Relaxed point defects in ZnSiO3 (Pbca)

Each is one defect in a periodic cell, named by the atoms that it adds and removes. Nearby atoms may have rearranged, and its site needn't be the most stable one. Unless it was free, the lattice is the bulk crystal's, which may come from another functional.

One interstitial Zn atom (O96Si32Zn33, charge +2), loosely relaxed in r2SCAN:
161
Lattice="-10.5894 0 0 -5.2947 0 9.1985 0 18.2027 0" pbc="T T T"
O -9.955 14.759 0.036
O -4.66 14.759 0.03
Zn -2.18 2.245 0.114
O -8.425 5.637 0.141
O -3.253 5.802 0.109
Zn -5.754 11.353 0.112
Zn -0.467 11.37 0.123
O -6.842 16.972 0.116
O -1.548 16.974 0.121
Zn -7.476 2.256 0.16
O -1.09 7.819 0.165
Zn -4.272 7.518 0.251
O -6.252 7.688 0.322
Zn -6.287 5.654 0.474
Zn -10.157 2.178 1.303
Zn -8.386 11.443 1.293
Zn -3.088 11.453 1.318
Zn -4.779 2.134 1.43
O -6.786 10.184 1.398
O -1.499 10.222 1.447
O -6.476 1.13 1.459
O -1.225 1.116 1.497
O -3.218 3.386 1.479
Si -3.24 5.001 1.509
Si -1.496 8.608 1.511
O -10.1 12.475 1.541
O -4.802 12.466 1.522
Si -10.12 14.114 1.506
Si -4.826 14.109 1.495
Si -6.477 17.684 1.51
Si -1.187 17.676 1.525
O -8.531 3.31 1.589
Si -8.605 4.918 1.588
Si -6.805 8.589 1.597
O -3.104 8.181 1.879
O -8.33 8.117 1.962
O -10.263 17.244 1.969
O -4.968 17.245 1.967
O -4.729 5.47 2.119
O -9.972 5.513 2.204
O -11.483 14.638 2.209
O -6.191 14.62 2.202
O -7.252 5.435 2.407
O -8.836 14.629 2.371
O -3.546 14.627 2.365
O -2.047 5.52 2.506
O -2.32 17.227 2.622
O -7.611 17.257 2.61
O -11.012 8.149 2.675
O -5.692 8.186 2.75
O -7.45 12.465 3.031
O -2.148 12.487 3.047
O -9.152 1.111 3.117
O -3.848 1.11 3.103
O -5.838 3.302 3.115
O -11.17 3.358 3.094
Si -11.207 4.974 3.135
Si -9.468 8.595 3.076
Si -4.16 8.659 3.116
O -9.43 10.217 3.112
O -4.12 10.27 3.128
Si -7.471 14.108 3.072
Si -2.177 14.126 3.075
Si -9.125 17.675 3.069
Si -3.829 17.663 3.068
Si -5.872 4.908 3.18
Zn -7.506 2.195 3.333
Zn -2.195 2.212 3.309
Zn -11.021 11.462 3.277
Zn -5.728 11.488 3.296
O -9.05 7.85 4.447
O -3.705 7.874 4.441
Zn -8.4 11.342 4.447
Zn -10.125 2.242 4.467
Zn -4.825 2.167 4.539
Zn -3.107 11.416 4.479
O -12.609 14.779 4.542
O -7.301 14.755 4.542
O -9.479 16.955 4.465
O -4.198 16.972 4.472
O -3.361 3.424 4.616
O -11.157 5.671 4.586
O -5.884 5.664 4.583
Zn -12.687 6.865 4.605
O -9.921 12.527 4.64
O -4.653 12.562 4.646
O -11.711 1.2 4.734
O -6.434 1.176 4.748
O -8.598 3.432 4.655
Zn -7.419 6.891 4.741
O -6.781 10.329 4.708
O -12.117 10.359 4.716
Zn -11.076 15.939 4.743
Zn -5.784 15.935 4.747
Zn -4.787 6.8 5.91
Zn -13.7 15.898 5.923
Zn -8.41 15.878 5.911
Zn -10.048 6.834 5.951
O -11.712 8.003 6.041
Si -12.089 0.489 6.136
Si -13.699 4.09 6.064
Si -8.371 4.094 6.111
O -13.691 5.734 6.074
O -8.376 5.734 6.144
O -6.4 7.979 6.08
Si -6.381 9.623 6.102
Si -11.7 9.654 6.095
Si -10.092 13.184 6.107
Si -4.806 13.202 6.123
O -10.09 14.814 6.137
O -6.789 17.047 6.114
O -12.066 17.064 6.107
Si -6.804 0.47 6.157
O -4.798 14.83 6.155
O -4.856 10.035 6.536
O -10.17 10.082 6.495
O -13.605 0.956 6.557
O -8.301 0.964 6.604
O -12.275 3.565 6.653
O -6.978 3.595 6.774
O -11.454 12.65 6.813
O -6.154 12.658 6.844
O -14.095 12.652 6.949
O -9.632 3.598 7.036
O -4.319 3.589 7.036
O -8.812 12.646 6.97
O -10.961 0.986 7.231
O -5.65 0.955 7.223
O -12.803 10.043 7.249
O -7.508 10.094 7.203
Zn -12.683 6.952 7.521
Si -11.06 4.099 7.575
O -9.033 8.019 7.647
Si -9.03 9.666 7.594
O -12.736 14.814 7.649
Si -14.73 0.486 7.662
Si -9.456 0.5 7.681
Si -5.719 4.081 7.697
O -11.103 5.744 7.654
O -5.698 5.722 7.699
Si -14.336 9.633 7.675
Si -12.74 13.186 7.67
Si -7.455 13.187 7.682
O -7.452 14.815 7.653
O -14.716 17.062 7.706
O -9.445 17.078 7.721
Zn -7.409 6.757 7.838
O -14.314 7.987 7.764
Zn -11.057 15.894 7.874
Zn -5.764 15.894 7.88
O -9.467 10.274 9.03
Zn -8.432 15.941 9.046
O -14.349 1.218 9.054
O -9.091 1.241 9.073
O -11.355 3.619 9.123
Zn -15.299 6.849 9.079
O -14.753 10.346 9.053
O -12.582 12.519 9.134
O -7.306 12.523 9.148
Zn -13.721 15.929 9.051
O -5.94 3.413 9.151

One interstitial Zn atom (O96Si32Zn33, charge +1, atomic moments summing to 0.7 μB), loosely relaxed in r2SCAN:
161
Lattice="-10.5894 0 0 -5.2947 0 9.1985 0 18.2027 0" pbc="T T T"
O -9.959 14.764 0.038
O -4.665 14.768 0.038
Zn -2.166 2.244 0.115
Zn -7.463 2.26 0.141
O -3.139 5.677 0.121
O -6.483 7.971 0.088
Zn -5.776 11.358 0.108
Zn -0.481 11.353 0.117
O -6.839 16.973 0.12
O -1.543 16.974 0.128
O -8.395 5.66 0.152
Zn -4.377 7.331 0.226
O -1.057 7.829 0.156
Zn -6.201 5.774 0.463
Zn -10.138 2.222 1.324
Zn -3.104 11.425 1.306
Zn -8.408 11.458 1.3
Zn -4.788 2.196 1.391
O -1.499 10.217 1.448
O -6.461 1.133 1.458
O -1.198 1.116 1.495
O -3.155 3.34 1.534
Si -1.495 8.594 1.503
Si -6.862 8.661 1.51
O -6.807 10.28 1.485
O -10.111 12.478 1.536
O -4.808 12.472 1.522
Si -10.125 14.115 1.506
Si -4.83 14.109 1.502
Si -6.466 17.694 1.511
Si -1.174 17.683 1.528
O -8.482 3.323 1.582
Si -8.507 4.935 1.599
Si -3.145 4.967 1.561
O -3.091 8.163 1.84
O -8.358 8.16 1.963
O -10.253 17.24 1.975
O -4.959 17.242 1.965
O -11.489 14.635 2.211
O -6.194 14.628 2.208
O -9.843 5.514 2.286
O -7.14 5.438 2.393
O -4.482 5.418 2.408
O -8.84 14.637 2.367
O -3.549 14.631 2.368
O -1.897 5.512 2.46
O -5.704 8.18 2.602
O -2.312 17.228 2.62
O -7.603 17.261 2.61
O -11.019 8.152 2.681
Si -4.178 8.618 3.041
O -2.162 12.482 3.045
O -9.14 1.115 3.125
O -3.836 1.108 3.102
O -11.109 3.349 3.102
O -5.833 3.296 3.131
Si -9.482 8.598 3.093
O -9.457 10.223 3.138
O -4.131 10.238 3.097
O -7.462 12.486 3.057
Si -7.477 14.12 3.08
Si -2.183 14.118 3.076
Si -9.115 17.683 3.071
Si -3.82 17.672 3.064
Si -5.788 4.909 3.223
Si -11.112 4.97 3.154
Zn -7.5 2.214 3.332
Zn -2.185 2.242 3.287
Zn -11.047 11.443 3.284
Zn -5.759 11.437 3.273
O -3.738 7.842 4.382
Zn -8.422 11.351 4.449
Zn -10.114 2.239 4.495
Zn -4.823 2.166 4.516
O -9.064 7.847 4.462
Zn -3.141 11.377 4.451
O -12.609 14.776 4.541
O -7.312 14.783 4.542
O -9.477 16.961 4.465
O -4.193 16.971 4.465
O -3.347 3.401 4.629
O -5.915 5.64 4.639
O -11.143 5.657 4.604
Zn -12.715 6.817 4.608
O -9.944 12.54 4.639
O -4.672 12.545 4.632
O -11.714 1.206 4.731
O -6.431 1.168 4.748
O -8.582 3.424 4.669
O -6.812 10.327 4.708
O -12.13 10.363 4.715
Zn -11.079 15.946 4.737
Zn -5.787 15.952 4.744
Zn -7.44 6.867 4.752
Zn -4.792 6.817 5.92
Zn -13.705 15.897 5.919
Zn -8.415 15.892 5.921
Zn -10.077 6.81 5.975
O -11.75 7.998 6.018
Si -12.094 0.494 6.13
Si -13.703 4.081 6.073
Si -8.373 4.089 6.127
O -13.701 5.721 6.074
O -6.425 7.98 6.076
Si -11.727 9.639 6.091
Si -6.417 9.618 6.101
Si -10.105 13.195 6.105
Si -4.818 13.198 6.103
O -10.099 14.826 6.138
O -4.806 14.829 6.137
O -12.076 17.067 6.092
O -6.788 17.051 6.123
Si -6.801 0.475 6.159
O -8.385 5.724 6.168
O -10.198 10.054 6.514
O -4.898 10.061 6.527
O -13.606 0.948 6.569
O -8.303 0.955 6.599
O -12.296 3.522 6.674
O -6.988 3.58 6.803
O -11.462 12.665 6.822
O -6.167 12.669 6.833
O -14.107 12.666 6.938
O -9.646 3.57 7.019
O -4.329 3.575 7.037
O -8.818 12.663 6.959
O -10.958 0.968 7.224
O -5.652 0.954 7.23
O -12.848 10.052 7.219
O -7.544 10.085 7.203
O -11.136 5.721 7.541
Si -11.07 4.089 7.568
Zn -12.679 7.008 7.574
Si -9.059 9.64 7.619
O -12.747 14.825 7.648
Si -14.732 0.492 7.675
Si -9.454 0.501 7.68
Si -5.719 4.08 7.707
O -5.695 5.715 7.707
O -14.39 7.982 7.688
O -9.039 7.999 7.694
Si -14.372 9.627 7.65
Si -12.756 13.195 7.666
Si -7.463 13.189 7.681
O -7.455 14.819 7.663
O -14.725 17.066 7.715
O -9.441 17.077 7.724
Zn -7.411 6.743 7.87
Zn -11.059 15.895 7.879
Zn -5.766 15.895 7.882
O -14.761 10.342 9.039
O -9.478 10.316 9.027
O -14.347 1.219 9.067
O -9.083 1.241 9.069
O -11.321 3.579 9.11
Zn -15.284 6.839 9.081
O -12.601 12.535 9.131
O -7.309 12.521 9.144
Zn -13.725 15.939 9.059
Zn -8.432 15.945 9.06
O -5.919 3.403 9.16

O in place of one Zn atom (O97Si32Zn31, charge +2), loosely relaxed in r2SCAN:
160
Lattice="-10.5894 0 0 -5.2947 0 9.1985 0 18.2027 0" pbc="T T T"
O -3.266 5.668 0.016
O -6.431 7.857 0.131
O -1.167 7.859 0.097
Zn -5.805 11.352 0.129
Zn -0.51 11.371 0.129
O -9.938 14.775 0.084
O -4.649 14.762 0.071
Zn -2.028 2.249 0.242
O -6.788 16.955 0.162
O -1.542 16.981 0.24
O -9.496 2.398 0.755
O -8.422 3.2 1.251
Si -8.564 4.952 1.336
Zn -8.435 11.4 1.325
Zn -3.135 11.398 1.318
Zn -4.744 2.272 1.414
O -6.391 1.084 1.457
Si -3.17 5.003 1.489
Si -6.824 8.599 1.51
Si -1.532 8.595 1.492
O -6.818 10.229 1.465
O -1.515 10.227 1.456
Si -10.107 14.111 1.547
Si -4.823 14.103 1.537
O -1.307 1.119 1.633
O -3.12 3.375 1.572
O -10.106 12.477 1.553
O -4.822 12.465 1.559
Si -6.397 17.644 1.57
Si -1.164 17.708 1.64
O -3.051 8.159 1.939
O -8.329 8.12 1.954
O -4.89 17.21 2.04
O -10.207 17.31 2.026
O -7.196 5.258 2.103
O -9.839 5.364 2.214
O -4.555 5.489 2.217
O -6.18 14.632 2.244
O -1.893 5.561 2.327
O -11.47 14.628 2.255
O -8.825 14.636 2.411
O -3.532 14.62 2.394
O -10.972 8.146 2.58
O -5.694 8.15 2.617
O -7.543 17.215 2.658
O -2.251 17.183 2.769
Si -5.866 4.937 2.994
Si -9.47 8.614 3.034
Si -4.181 8.606 3.046
O -5.779 3.299 3.078
Si -11.155 5.015 3.107
O -9.445 10.25 3.071
O -4.166 10.239 3.119
O -7.456 12.487 3.091
O -2.17 12.458 3.061
Si -7.458 14.123 3.122
Si -2.171 14.091 3.096
Si -9.051 17.663 3.137
O -3.793 1.094 3.19
Zn -2.143 2.206 3.249
Si -3.77 17.652 3.16
O -8.97 1.067 3.314
O -11.226 3.414 3.281
Zn -11.077 11.401 3.279
Zn -5.772 11.431 3.296
Zn -7.398 2.179 3.353
Zn -10.1 2.253 4.365
O -6.022 5.687 4.411
O -9.089 7.927 4.442
O -3.794 7.859 4.43
Zn -4.773 2.247 4.542
O -8.572 3.494 4.485
O -11.175 5.797 4.518
Zn -8.463 11.36 4.469
Zn -3.167 11.363 4.482
O -9.445 16.892 4.499
O -12.585 14.722 4.575
O -7.285 14.781 4.589
O -4.169 16.968 4.567
O -3.235 3.375 4.68
Zn -12.75 6.897 4.684
Zn -7.484 6.917 4.676
O -12.145 10.346 4.728
O -6.842 10.373 4.723
O -9.99 12.533 4.665
O -4.677 12.569 4.671
Zn -11.06 15.909 4.736
O -11.659 1.179 4.805
O -6.348 1.212 4.827
Zn -5.779 15.962 4.824
Zn -4.866 6.788 5.803
Zn -10.125 6.888 5.915
Zn -13.654 15.8 5.91
Si -8.453 4.147 5.962
O -6.457 8.004 6.012
Zn -8.389 15.881 5.976
Si -13.713 4.102 6.123
O -13.743 5.731 6.067
O -8.456 5.774 6.075
O -11.798 8.003 6.091
Si -11.757 9.64 6.129
Si -6.448 9.634 6.106
Si -10.11 13.187 6.14
O -12.059 17.029 6.137
Si -12.069 0.446 6.162
Si -6.807 0.516 6.209
Si -4.813 13.209 6.15
O -10.103 14.821 6.183
O -4.789 14.847 6.218
O -6.755 17.094 6.198
O -10.234 10.071 6.55
O -4.935 10.084 6.545
O -13.584 0.923 6.635
O -8.331 0.968 6.598
O -7.075 3.605 6.623
O -9.766 3.603 6.776
O -12.4 3.59 6.94
O -4.465 3.58 6.917
O -11.443 12.662 6.904
O -6.152 12.686 6.899
O -14.094 12.67 6.964
O -8.792 12.672 6.952
O -12.878 10.1 7.237
O -7.585 10.054 7.217
O -5.688 1.033 7.342
O -11.016 0.941 7.382
Si -5.853 4.172 7.533
O -5.812 5.806 7.469
O -11.067 5.776 7.637
Si -14.776 0.542 7.681
Si -9.417 0.508 7.742
Si -11.024 4.154 7.652
O -14.392 8.011 7.687
O -9.138 7.983 7.691
Si -14.396 9.643 7.657
Si -9.103 9.622 7.656
Si -12.757 13.192 7.717
Si -7.466 13.211 7.714
O -12.747 14.83 7.68
O -7.455 14.846 7.7
Zn -7.519 6.816 7.837
Zn -12.757 6.869 7.82
O -9.419 17.085 7.768
Zn -11.026 15.864 7.893
Zn -5.764 15.912 7.988
O -14.76 17.175 7.958
Zn -12.158 1.912 8.908
Zn -15.439 6.9 8.948
O -14.094 1.49 8.964
O -6.138 3.674 9.033
O -9.013 1.264 9.101
O -11.042 3.465 9.117
O -13.956 5.65 9.106
Zn -10.103 6.861 9.092
O -9.492 10.342 9.05
O -14.796 10.353 9.052
Zn -13.687 15.925 9.127
Zn -8.423 15.957 9.137
O -12.627 12.547 9.19
O -7.338 12.549 9.182

O in place of one Zn atom (O97Si32Zn31, charge -2), loosely relaxed in r2SCAN:
160
Lattice="-10.5894 0 0 -5.2947 0 9.1985 0 18.2027 0" pbc="T T T"
O -8.555 5.714 0.037
O -9.922 14.754 0.023
O -4.6 14.761 0.045
O -3.27 5.716 0.119
O -6.422 7.889 0.129
O -1.107 7.893 0.141
Zn -0.489 11.348 0.098
Zn -5.795 11.364 0.118
O -1.452 16.938 0.088
Zn -7.451 2.249 0.194
Zn -2.128 2.296 0.178
O -6.818 16.902 0.152
Zn -4.832 2.272 1.332
Zn -8.419 11.402 1.312
Zn -3.115 11.42 1.307
O -6.419 1.08 1.419
O -1.143 1.096 1.421
Zn -10.094 2.251 1.543
O -8.45 3.414 1.5
Si -8.474 5.025 1.501
Si -6.8 8.607 1.52
Si -1.5 8.618 1.526
O -6.787 10.244 1.475
O -1.485 10.254 1.476
O -10.109 12.467 1.509
O -4.81 12.473 1.526
Si -10.125 14.106 1.487
Si -4.823 14.111 1.503
Si -6.463 17.678 1.524
Si -1.141 17.687 1.492
O -3.169 3.398 1.557
Si -3.18 5.02 1.576
O -8.316 8.177 1.965
O -3.019 8.187 1.952
O -10.26 17.196 2.019
O -4.978 17.18 2.005
O -11.527 14.604 2.129
O -6.227 14.602 2.143
O -9.834 5.562 2.242
O -4.527 5.527 2.345
O -7.158 5.578 2.287
O -1.896 5.579 2.41
O -8.875 14.606 2.407
O -3.582 14.606 2.438
O -2.362 17.202 2.481
O -10.965 8.184 2.639
O -5.659 8.177 2.618
O -7.594 17.205 2.614
O -9.074 1.134 2.962
O -3.861 1.134 3.043
O -11.141 3.371 2.957
Si -3.813 17.71 3.027
O -5.885 3.369 3.069
Si -11.097 4.961 3.092
Si -5.867 4.993 3.102
Si -9.444 8.605 3.077
Si -4.147 8.61 3.067
O -9.429 10.241 3.12
O -4.134 10.245 3.121
O -7.461 12.484 3.064
O -2.155 12.495 3.087
Si -7.476 14.122 3.071
Si -2.172 14.134 3.084
Si -9.089 17.742 3.056
Zn -2.12 2.286 3.31
Zn -11.066 11.404 3.276
Zn -5.772 11.41 3.272
Zn -7.733 2.402 3.533
O -12.046 0.658 4.324
Zn -4.859 2.247 4.385
O -3.749 7.873 4.443
O -8.461 3.849 4.542
O -9.068 7.873 4.461
Zn -8.434 11.369 4.466
Zn -3.137 11.363 4.472
O -12.541 14.84 4.518
O -7.258 14.795 4.522
O -9.416 17.01 4.469
O -4.133 17.005 4.454
O -11.172 5.653 4.56
O -5.94 5.687 4.562
O -9.978 12.536 4.628
O -4.68 12.543 4.619
O -3.279 3.361 4.66
Zn -12.748 6.79 4.658
O -12.123 10.34 4.737
O -6.83 10.357 4.735
Zn -11.035 16.043 4.731
Zn -5.742 15.993 4.704
O -6.467 1.255 4.753
Zn -7.506 6.796 4.769
O -11.037 1.465 5.177
Zn -10.154 6.76 5.92
Zn -4.839 6.781 5.899
Zn -13.655 16.001 5.921
Zn -8.387 15.972 5.914
O -6.453 7.984 6.047
Si -13.726 4.068 6.106
Si -8.438 4.169 6.086
O -13.734 5.711 6.08
O -11.767 7.957 6.053
Si -11.74 9.583 6.114
Si -6.444 9.603 6.111
Si -10.057 13.22 6.089
Si -4.759 13.22 6.081
O -10.046 14.841 6.11
O -4.747 14.847 6.104
O -6.727 17.084 6.086
Si -11.944 0.516 6.179
Si -6.766 0.524 6.158
O -11.948 17.052 6.207
O -8.443 5.817 6.283
O -4.927 10.058 6.549
O -13.479 0.967 6.584
O -10.227 10.037 6.559
O -8.243 0.951 6.69
O -7.092 3.611 6.833
O -14.005 12.672 6.838
O -8.711 12.675 6.847
O -12.389 3.595 6.877
O -9.706 3.603 6.945
O -4.444 3.592 6.946
O -11.358 12.679 6.9
O -6.06 12.681 6.891
O -5.558 0.956 7.173
O -12.871 10.042 7.219
O -7.577 10.059 7.217
O -10.966 0.852 7.51
O -12.709 14.821 7.646
O -7.398 14.826 7.634
Si -14.641 0.523 7.651
Si -11.06 4.08 7.683
Si -5.795 4.102 7.686
O -11.087 5.729 7.674
O -5.782 5.747 7.657
O -14.407 7.967 7.7
Si -14.387 9.592 7.651
Si -9.09 9.614 7.673
Si -12.706 13.202 7.662
Si -7.406 13.204 7.658
O -14.644 17.074 7.657
O -9.34 17.052 7.734
Si -9.396 0.497 7.769
O -9.104 8.001 7.787
Zn -5.723 15.953 7.82
Zn -12.784 6.772 7.859
Zn -7.496 6.777 7.922
Zn -11.038 15.978 7.87
O -14.769 10.335 9.036
O -9.471 10.389 9.038
Zn -13.709 15.941 9.044
O -14.327 1.206 9.067
Zn -15.412 6.835 9.071
Zn -10.126 6.833 9.078
O -12.634 12.516 9.123
O -7.32 12.525 9.121
Zn -8.364 15.936 9.065
O -8.983 1.197 9.161
O -11.197 3.439 9.158
O -5.924 3.466 9.153

O in place of one Zn atom (O97Si32Zn31, charge -4), loosely relaxed in r2SCAN:
160
Lattice="-10.5894 0 0 -5.2947 0 9.1985 0 18.2027 0" pbc="T T T"
O -4.539 14.76 0.04
O -8.539 5.717 0.069
O -3.258 5.754 0.133
O -6.421 7.896 0.146
Zn -5.761 11.408 0.142
Zn -0.475 11.413 0.098
O -9.815 14.722 0.08
O -1.271 16.885 0.078
O -1.101 7.894 0.164
O -6.623 16.868 0.224
Zn -7.436 2.214 0.276
Zn -2.079 2.267 0.263
Zn -4.754 2.216 1.29
Zn -8.4 11.436 1.331
Zn -3.078 11.481 1.318
O -6.314 1.037 1.433
O -3.151 17.458 1.399
O -1.196 1.071 1.534
O -8.45 3.411 1.535
O -3.2 3.421 1.524
Si -8.476 5.015 1.531
Si -6.793 8.628 1.531
Si -1.492 8.643 1.536
O -6.777 10.26 1.477
O -1.474 10.271 1.458
O -4.779 12.489 1.546
Si -10.102 14.12 1.539
Si -4.788 14.139 1.495
Zn -10.095 2.171 1.579
Si -3.191 5.021 1.578
O -10.099 12.466 1.551
Si -6.423 17.635 1.645
Si -1.321 17.603 1.569
O -10.259 17.26 1.92
O -8.309 8.202 1.98
O -3.008 8.219 1.982
O -6.241 14.565 2.073
O -9.847 5.577 2.24
O -11.525 14.578 2.162
O -7.174 5.588 2.335
O -4.545 5.556 2.325
O -1.91 5.59 2.421
O -8.877 14.582 2.5
O -3.582 14.609 2.498
O -7.729 17.188 2.495
O -5.653 8.194 2.63
O -5.228 17.132 2.622
O -10.956 8.214 2.651
O -11.136 3.376 2.949
O -9.058 1.158 3.014
Si -3.565 17.586 3.028
Si -9.169 17.753 3.01
O -5.867 3.368 3.057
Si -11.111 4.954 3.087
Si -5.857 4.982 3.107
Si -9.435 8.629 3.098
Si -4.144 8.628 3.094
O -7.434 12.495 3.109
O -2.164 12.467 3.061
Si -7.437 14.145 3.092
Si -2.164 14.118 3.137
O -3.668 1.056 3.152
O -9.412 10.259 3.163
O -4.143 10.255 3.181
O -12.409 17.186 3.166
Zn -11.042 11.448 3.29
Zn -5.747 11.456 3.312
Zn -12.523 2.071 3.446
Zn -7.697 2.39 3.595
Zn -4.749 2.196 4.301
O -9.457 17.022 4.435
O -9.06 7.871 4.468
O -3.751 7.867 4.459
Zn -8.428 11.421 4.521
Zn -3.117 11.399 4.5
O -7.157 14.847 4.505
Zn -5.677 16.19 4.546
Zn -11.26 16.331 4.537
O -3.286 3.446 4.636
O -8.437 3.873 4.557
O -11.172 5.662 4.554
O -5.918 5.687 4.568
O -12.506 14.683 4.614
O -3.897 16.957 4.552
Zn -12.755 6.778 4.668
O -9.994 12.553 4.653
O -4.664 12.556 4.669
O -11.652 1.101 4.808
O -6.385 1.306 4.751
Zn -7.494 6.786 4.754
O -12.114 10.349 4.751
O -6.832 10.369 4.758
Zn -8.4 16.013 5.841
Zn -10.157 6.749 5.928
Zn -4.845 6.769 5.919
O -6.45 7.988 6.047
Zn -13.628 15.93 5.986
O -6.718 17.119 5.993
Si -6.732 0.54 6.125
Si -13.727 4.079 6.098
Si -8.417 4.184 6.101
O -13.727 5.734 6.123
O -11.76 7.964 6.052
Si -11.738 9.589 6.125
Si -6.445 9.607 6.126
Si -10.072 13.282 6.1
Si -4.766 13.255 6.127
O -10.047 14.886 6.132
Si -12.027 0.522 6.206
O -4.769 14.865 6.177
O -8.429 5.839 6.29
O -11.98 17.07 6.276
O -8.228 1.013 6.548
O -10.229 10.038 6.584
O -4.931 10.052 6.575
O -13.533 0.985 6.679
O -12.364 3.611 6.826
O -7.07 3.643 6.844
O -8.713 12.686 6.831
O -9.694 3.644 6.95
O -14.012 12.684 6.887
O -11.354 12.7 6.93
O -6.071 12.681 6.917
O -4.418 3.615 6.985
O -5.585 0.938 7.228
O -12.875 10.038 7.225
O -7.576 10.052 7.234
O -10.923 0.997 7.329
Si -9.375 0.593 7.638
O -7.415 14.861 7.623
Si -14.679 0.507 7.739
Si -11.065 4.072 7.682
Si -5.779 4.107 7.712
O -11.089 5.733 7.683
O -5.769 5.761 7.681
O -14.405 7.977 7.746
Si -14.388 9.6 7.678
Si -9.09 9.621 7.696
Si -12.704 13.23 7.692
Si -7.426 13.257 7.658
O -12.697 14.841 7.7
O -9.323 17.156 7.651
O -9.105 8.01 7.808
Zn -10.965 15.986 7.808
O -14.605 17.075 7.767
Zn -12.794 6.76 7.869
Zn -7.49 6.784 7.931
Zn -5.675 15.893 7.862
O -8.989 1.404 8.965
O -14.347 1.233 9.136
Zn -15.405 6.826 9.115
Zn -10.13 6.832 9.091
O -14.769 10.356 9.054
O -9.458 10.397 9.061
O -12.622 12.51 9.14
O -7.326 12.549 9.116
Zn -8.387 16.145 9.108
O -11.229 3.438 9.152
O -5.91 3.485 9.179
Zn -13.629 16.014 9.151

O in place of one Zn atom (O97Si32Zn31, charge +1, atomic moments summing to 0.9 μB), loosely relaxed in r2SCAN:
160
Lattice="-10.5894 0 0 -5.2947 0 9.1985 0 18.2027 0" pbc="T T T"
O -3.263 5.668 0.013
O -6.432 7.849 0.134
O -1.163 7.859 0.099
Zn -5.804 11.357 0.145
Zn -0.507 11.373 0.142
O -9.941 14.776 0.087
O -4.652 14.767 0.075
O -6.791 16.954 0.163
O -1.54 16.971 0.242
Zn -2.029 2.239 0.251
O -9.505 2.406 0.762
O -8.433 3.206 1.261
Si -8.564 4.96 1.339
Zn -8.433 11.401 1.325
Zn -3.135 11.397 1.317
Zn -4.743 2.272 1.415
O -6.396 1.081 1.453
Si -3.168 5.004 1.486
Si -6.819 8.598 1.511
Si -1.528 8.596 1.492
O -6.813 10.224 1.467
O -1.511 10.225 1.458
Si -10.109 14.109 1.549
Si -4.824 14.102 1.538
O -1.296 1.112 1.625
O -3.118 3.378 1.562
O -10.11 12.481 1.555
O -4.822 12.471 1.558
Si -6.401 17.644 1.57
Si -1.161 17.706 1.637
O -3.048 8.157 1.934
O -8.324 8.115 1.957
O -4.895 17.206 2.04
O -10.207 17.302 2.032
O -7.193 5.263 2.101
O -9.838 5.38 2.211
O -4.554 5.49 2.214
O -6.183 14.637 2.242
O -1.887 5.564 2.314
O -11.472 14.633 2.257
O -8.827 14.641 2.409
O -3.534 14.625 2.396
O -10.967 8.142 2.577
O -5.688 8.144 2.614
O -7.545 17.212 2.657
O -2.255 17.184 2.763
Si -5.864 4.938 2.993
Si -9.467 8.614 3.034
Si -4.175 8.606 3.045
O -5.782 3.301 3.072
Si -11.155 5.016 3.105
O -9.441 10.245 3.069
O -4.16 10.235 3.116
O -7.459 12.491 3.088
O -2.171 12.461 3.06
Si -7.46 14.12 3.118
Si -2.173 14.09 3.095
Si -9.052 17.669 3.14
O -3.802 1.093 3.18
Zn -2.137 2.208 3.248
Si -3.773 17.658 3.156
O -8.965 1.067 3.314
O -11.216 3.419 3.252
Zn -11.074 11.4 3.283
Zn -5.77 11.429 3.3
Zn -7.402 2.189 3.362
Zn -10.101 2.262 4.352
O -6.021 5.687 4.41
O -9.088 7.924 4.441
O -3.789 7.856 4.424
Zn -4.768 2.25 4.529
O -8.563 3.501 4.49
O -11.175 5.798 4.514
Zn -8.46 11.359 4.457
Zn -3.167 11.361 4.471
O -9.444 16.891 4.501
O -12.586 14.726 4.573
O -7.286 14.786 4.584
O -4.169 16.966 4.562
O -3.237 3.38 4.683
Zn -12.751 6.892 4.693
Zn -7.485 6.917 4.687
O -12.148 10.344 4.732
O -6.845 10.37 4.728
O -9.988 12.533 4.664
O -4.673 12.573 4.669
Zn -11.059 15.908 4.734
O -11.658 1.181 4.808
O -6.343 1.212 4.829
Zn -5.778 15.962 4.822
Zn -4.864 6.788 5.8
Zn -10.127 6.885 5.913
Zn -13.654 15.798 5.909
Si -8.453 4.147 5.964
O -6.46 8.003 6.022
Zn -8.39 15.88 5.976
Si -13.709 4.102 6.125
O -13.74 5.729 6.081
O -8.454 5.773 6.078
O -11.799 8.003 6.101
Si -11.761 9.638 6.13
Si -6.454 9.632 6.108
Si -10.112 13.184 6.137
Si -4.814 13.207 6.148
O -12.06 17.029 6.135
Si -12.069 0.446 6.161
Si -6.805 0.518 6.207
O -10.103 14.819 6.18
O -4.791 14.847 6.218
O -6.752 17.095 6.198
O -4.94 10.084 6.549
O -13.583 0.922 6.642
O -8.328 0.966 6.598
O -7.078 3.603 6.639
O -10.239 10.073 6.552
O -9.762 3.604 6.785
O -12.4 3.585 6.946
O -4.459 3.577 6.927
O -11.45 12.667 6.895
O -6.158 12.691 6.89
O -14.099 12.673 6.968
O -8.798 12.675 6.957
O -12.882 10.1 7.239
O -7.589 10.054 7.221
O -5.69 1.033 7.345
O -11.016 0.936 7.383
Si -5.846 4.174 7.528
O -5.812 5.802 7.479
O -11.068 5.771 7.64
Si -14.777 0.544 7.684
Si -9.416 0.506 7.74
Si -11.024 4.151 7.656
O -14.394 8.012 7.69
O -9.141 7.987 7.693
Si -14.4 9.644 7.659
Si -9.108 9.623 7.657
Si -12.759 13.19 7.717
Si -7.467 13.208 7.714
O -12.753 14.829 7.679
O -7.457 14.845 7.696
Zn -7.519 6.821 7.832
Zn -12.758 6.869 7.816
O -9.418 17.084 7.766
Zn -11.026 15.858 7.893
Zn -5.764 15.908 7.989
O -14.763 17.179 7.967
Zn -12.159 1.911 8.91
Zn -15.441 6.897 8.942
O -14.101 1.51 8.956
O -6.123 3.659 9.034
O -9.014 1.26 9.097
O -11.045 3.463 9.12
O -13.957 5.646 9.106
Zn -10.101 6.86 9.087
O -9.495 10.343 9.05
O -14.797 10.352 9.053
Zn -13.687 15.922 9.126
Zn -8.424 15.956 9.136
O -12.625 12.55 9.188
O -7.335 12.552 9.181
